Relaxed point defects in WCo7 (P-6m2)

Each is one defect in a periodic cell, named by the atoms that it adds and removes. Nearby atoms may have rearranged, and its site needn't be the most stable one. Unless it was free, the lattice is the bulk crystal's, which may come from another functional.

One interstitial Co atom (Co64W9, net moment 89.7 μB), relaxed in r2SCAN with the lattice free:
73
Lattice="-0.0288 -8.7401 -0.0104 7.5828 -4.3451 0.0109 0.0267 0.0149 12.391" pbc="T T T"
Co 3.833 -10.928 0.03
W 5.04 -8.757 0.014
Co 1.231 -6.543 0.048
Co 0.022 -4.448 0.048
W 2.569 -4.374 0.023
Co 5.109 -4.347 0.04
W 0.009 -0.043 0.016
Co 6.308 -10.938 1.306
Co 3.632 -7.966 2.047
Co 5.023 -6.059 1.979
Co 2.335 -1.405 1.979
Co 6.36 -8.151 2.089
Co 1.166 -7.941 2.079
Co 7.572 -6.003 2.058
Co 2.626 -5.845 2.076
Co 1.324 -3.589 2.076
Co 3.915 -3.597 2.096
Co 4.561 -10.051 2.326
Co 6.233 -4.155 2.337
Co 0.369 -5.644 2.386
Co 6.339 -10.921 4.06
Co 2.6 -8.791 4.092
Co 6.342 -6.485 4.103
Co 1.349 -6.611 4.24
Co 3.833 -6.562 4.167
W 2.536 -4.394 4.161
Co 0.022 -4.312 4.24
Co 1.307 -2.186 4.167
W 0.085 -8.76 4.259
W 5.113 -8.679 4.27
Co 5.035 -4.399 4.277
Co 3.781 -2.227 4.277
Co 6.318 -12.332 6.211
Co 2.52 -10.169 6.249
Co 5.106 -10.234 6.211
Co 1.362 -8.011 6.227
Co 3.746 -7.996 6.22
Co 6.399 -7.946 6.238
Co 2.604 -5.852 6.22
Co 0.02 -5.846 6.188
Co 1.307 -3.605 6.22
Co 3.886 -3.613 6.236
Co 0.022 -1.544 6.22
Co 5.109 -5.864 6.26
W 5.082 -8.716 8.238
Co 1.321 -6.595 8.178
Co 5.057 -4.396 8.221
Co 0.022 -4.344 8.178
Co 3.794 -2.208 8.222
W 0.066 -0.027 8.237
Co 6.344 -10.918 8.292
Co 2.557 -8.77 8.319
Co 3.819 -6.565 8.276
Co 6.34 -6.531 8.329
W 2.542 -4.39 8.291
Co 1.297 -2.196 8.276
Co 0.285 -5.693 10.043
Co 4.847 -10.221 10.168
Co 6.228 -3.825 10.178
Co 3.735 -7.997 10.345
Co 1.24 -7.947 10.348
Co 5.079 -5.927 10.347
Co 3.856 -3.631 10.34
Co 2.48 -1.424 10.346
Co 6.394 -8.083 10.358
Co 2.601 -5.872 10.353
Co 7.598 -5.898 10.356
Co 1.288 -3.597 10.353
Co 6.455 -10.856 11.541
Co 2.52 -8.726 12.38
Co 6.36 -6.587 12.391
Co 3.815 -6.545 12.368
Co 1.313 -2.21 12.368
